Relaxed crystal structures

MgMn2B2 (Cmmm), relaxed in PBEsol:
{"group": "Cmmm", "cell": {"a": 2.853, "b": 11.892, "c": 2.852}, "sites": [["Mn", "4i", 0, 0.1602, 0], ["Mg", "2c", 0.5, 0, 0.5], ["B", "4j", 0, 0.2943, 0.5]]}

ThFe2B2 (I4/mmm), relaxed in PBEsol:
{"group": "I4/mmm", "cell": {"a": 3.659, "c": 9.383}, "sites": [["Th", "2a", 0, 0, 0], ["Fe", "4d", 0, 0.5, 0.25], ["B", "4e", 0, 0, 0.3357]]}

Fe2BeB2 (P4/mbm), relaxed in PBEsol:
{"group": "P4/mbm", "cell": {"a": 5.214, "c": 2.792}, "sites": [["Fe", "4h", 0.1735, 0.6735, 0.5], ["Be", "2a", 0, 0, 0], ["B", "4g", 0.3799, 0.8799, 0]]}
